Relaxed structures: Cmm2 V2MoO8(010) on F-43m AlP(110)

3 cells of V2MoO8(010) on 2 of AlP(110), with [001] along [1-10]; the film is strained by −0.3% and −3.4% in the plane and +0.8% along its normal. The learned potential PET-MAD placed the film on the substrate, for up to three pairs of terminations. DFT then relaxed up to 6 Å on each side of the interface, with the rest of the substrate held and the rest of the film rigid, and the same atoms of each slab alone.

The interface (20 Al, 9 Mo, 72 O, 20 P and 18 V atoms), relaxed in r2SCAN+rVV10:
139
Lattice="3.8633 0 0 0 10.9272 0 0 0 60.48" pbc="T T F"
P 3.858 1.223 6.808
P 3.858 6.686 6.808
Al 1.927 2.326 7.416
Al 1.927 7.79 7.416
Al 3.863 0.003 8.83
Al 3.863 5.467 8.83
P 1.93 4.099 8.925
P 1.93 9.562 8.925
P 0 1.342 10.824
P 0 6.806 10.824
Al 1.933 2.717 10.862
Al 1.933 8.181 10.862
Al 0 0 12.77
P 1.932 4.098 12.77
Al 0 5.464 12.77
P 1.932 9.561 12.77
P 0 1.366 14.702
Al 1.932 2.732 14.702
P 0 6.83 14.702
Al 1.932 8.195 14.702
Al 0 0 16.634
P 1.932 4.098 16.634
Al 0 5.464 16.634
P 1.932 9.561 16.634
P 0 1.366 18.565
Al 1.932 2.732 18.565
P 0 6.83 18.565
Al 1.932 8.195 18.565
Al 0.004 0.055 20.537
P 1.937 4.059 20.497
Al 0.006 5.419 20.467
P 1.936 9.617 20.503
P 0.011 6.818 22.342
Al 1.942 8.108 22.308
P 0.006 1.401 22.518
Al 1.94 2.799 22.516
P 1.918 4.282 24.299
P 1.934 9.459 24.29
Al 0.014 10.797 24.299
Al 3.855 5.59 24.368
O 3.784 6.894 25.62
O 1.903 8.9 25.843
O 0.037 0.016 26.078
O 1.968 1.815 26.365
V 2.029 0.162 26.629
O 0.011 3.685 26.581
V 2.347 7.154 26.625
V 2.261 3.647 26.742
O 1.848 5.576 26.806
O 2.657 7.624 28.165
O 2.128 10.897 28.242
O 2.023 3.563 28.442
O 0.277 0.055 30.122
O 2.178 5.57 30.187
O 0.379 7.344 30.228
O 2.115 1.853 30.342
O 0.132 3.728 30.319
Mo 1.838 3.7 30.332
O 2.114 9.144 30.289
Mo 2.437 0.062 30.35
Mo 2.535 7.35 30.363
O 2.268 0.04 32.189
O 2.268 3.682 32.189
O 2.268 7.324 32.189
O 0.323 0.204 33.941
V 2.601 3.63 33.926
O 0.323 3.847 33.941
V 2.601 7.273 33.926
O 0.323 7.489 33.941
V 2.601 10.915 33.926
O 2.304 1.918 34.35
O 2.304 5.561 34.35
O 2.304 9.203 34.35
O 2.307 0.097 35.945
O 2.307 3.739 35.945
O 2.307 7.381 35.945
O 0.325 2.018 36.345
O 0.325 5.66 36.345
O 0.325 9.303 36.345
V 2.603 1.803 36.356
V 2.603 5.445 36.356
V 2.603 9.087 36.356
O 2.269 1.864 38.103
O 2.269 5.507 38.103
O 2.269 9.149 38.103
O 2.175 0.021 39.989
Mo 2.524 1.752 39.979
O 0.36 1.899 39.984
O 2.175 3.664 39.989
Mo 2.524 5.394 39.979
O 0.36 5.542 39.984
O 2.175 7.306 39.989
Mo 2.524 9.037 39.979
O 0.36 9.184 39.984
O 2.268 1.861 41.866
O 2.268 5.503 41.866
O 2.268 9.146 41.866
V 2.601 1.809 43.602
O 0.323 2.026 43.617
V 2.601 5.452 43.602
O 0.323 5.668 43.617
V 2.601 9.094 43.602
O 0.323 9.31 43.617
O 2.304 0.097 44.027
O 2.304 3.74 44.027
O 2.304 7.382 44.027
O 2.307 1.918 45.622
O 2.307 5.56 45.622
O 2.307 9.203 45.622
O 0.325 0.197 46.021
V 2.603 3.624 46.033
O 0.325 3.839 46.021
V 2.603 7.266 46.033
O 0.325 7.481 46.021
V 2.603 10.909 46.033
O 2.269 0.043 47.78
O 2.269 3.685 47.78
O 2.269 7.328 47.78
O 0.354 0.027 49.663
O 2.165 1.852 49.656
Mo 2.515 3.626 49.656
O 0.354 3.669 49.663
O 2.165 5.494 49.656
O 0.354 7.312 49.663
Mo 2.515 7.269 49.656
O 2.165 9.136 49.656
Mo 2.515 10.911 49.656
O 2.266 0.053 51.547
O 2.266 3.695 51.547
O 2.266 7.338 51.547
V 2.413 0.003 53.282
V 2.413 3.645 53.282
V 2.413 7.288 53.282
O 0.147 0.166 53.546
O 0.147 3.808 53.546
O 0.147 7.45 53.546
O 2.119 2.018 53.69
O 2.119 5.661 53.69
O 2.119 9.303 53.69

The strained slab of Cmm2 V2MoO8(010) alone (9 Mo, 72 O and 18 V atoms), relaxed in r2SCAN+rVV10:
99
Lattice="3.8633 0 0 0 10.9272 0 0 0 40.96" pbc="T T F"
O 2.109 5.32 6.741
O 2.111 1.711 6.761
O 2.118 8.976 6.778
O 0.147 7.178 6.927
O 0.147 10.842 6.918
O 0.134 3.54 7.026
V 2.418 0.093 7.191
V 2.395 3.72 7.218
V 2.417 7.36 7.19
O 2.286 0.056 8.931
O 2.276 7.305 8.936
O 2.166 3.72 8.96
O 0.401 0.159 10.803
Mo 2.557 0.225 10.814
O 2.269 1.957 10.828
O 0.2 3.782 10.822
Mo 1.907 3.868 10.822
O 0.381 7.449 10.801
Mo 2.539 7.509 10.809
O 2.204 9.242 10.814
O 2.184 5.607 10.851
O 2.258 0.05 12.68
O 2.258 3.692 12.68
O 2.258 7.334 12.68
O 0.313 0.214 14.432
V 2.591 3.64 14.417
O 0.313 3.857 14.432
V 2.591 7.283 14.417
O 0.313 7.499 14.432
V 2.591 10.925 14.417
O 2.294 1.928 14.842
O 2.294 5.571 14.842
O 2.294 9.213 14.842
O 2.297 0.106 16.436
O 2.297 3.749 16.436
O 2.297 7.391 16.436
V 2.593 1.813 16.847
O 0.315 2.028 16.836
V 2.593 5.455 16.847
O 0.315 5.67 16.836
V 2.593 9.097 16.847
O 0.315 9.313 16.836
O 2.259 1.874 18.594
O 2.259 5.517 18.594
O 2.259 9.159 18.594
O 2.165 0.031 20.48
Mo 2.514 1.762 20.47
O 0.35 1.909 20.475
O 2.165 3.674 20.48
Mo 2.514 5.404 20.47
O 0.35 5.552 20.475
O 2.165 7.316 20.48
Mo 2.514 9.047 20.47
O 0.35 9.194 20.475
O 2.258 1.871 22.357
O 2.258 5.513 22.357
O 2.258 9.156 22.357
V 2.591 1.819 24.093
O 0.313 2.035 24.108
V 2.591 5.462 24.093
O 0.313 5.678 24.108
V 2.591 9.104 24.093
O 0.313 9.32 24.108
O 2.294 0.107 24.518
O 2.294 3.749 24.518
O 2.294 7.392 24.518
O 2.297 1.928 26.113
O 2.297 5.57 26.113
O 2.297 9.213 26.113
O 0.315 0.207 26.513
V 2.593 3.634 26.524
O 0.315 3.849 26.513
V 2.593 7.276 26.524
O 0.315 7.492 26.513
V 2.593 10.919 26.524
O 2.259 0.053 28.271
O 2.259 3.695 28.271
O 2.259 7.338 28.271
O 2.155 1.862 30.147
Mo 2.505 3.636 30.147
O 2.155 5.504 30.147
Mo 2.505 7.279 30.147
O 2.155 9.146 30.147
Mo 2.505 10.921 30.147
O 0.344 0.037 30.154
O 0.344 3.679 30.154
O 0.344 7.322 30.154
O 2.256 0.063 32.038
O 2.256 3.705 32.038
O 2.256 7.348 32.038
V 2.403 0.013 33.773
V 2.403 3.655 33.773
V 2.403 7.298 33.773
O 0.137 0.176 34.037
O 0.137 3.818 34.037
O 0.137 7.46 34.037
O 2.109 2.028 34.181
O 2.109 5.671 34.181
O 2.109 9.313 34.181
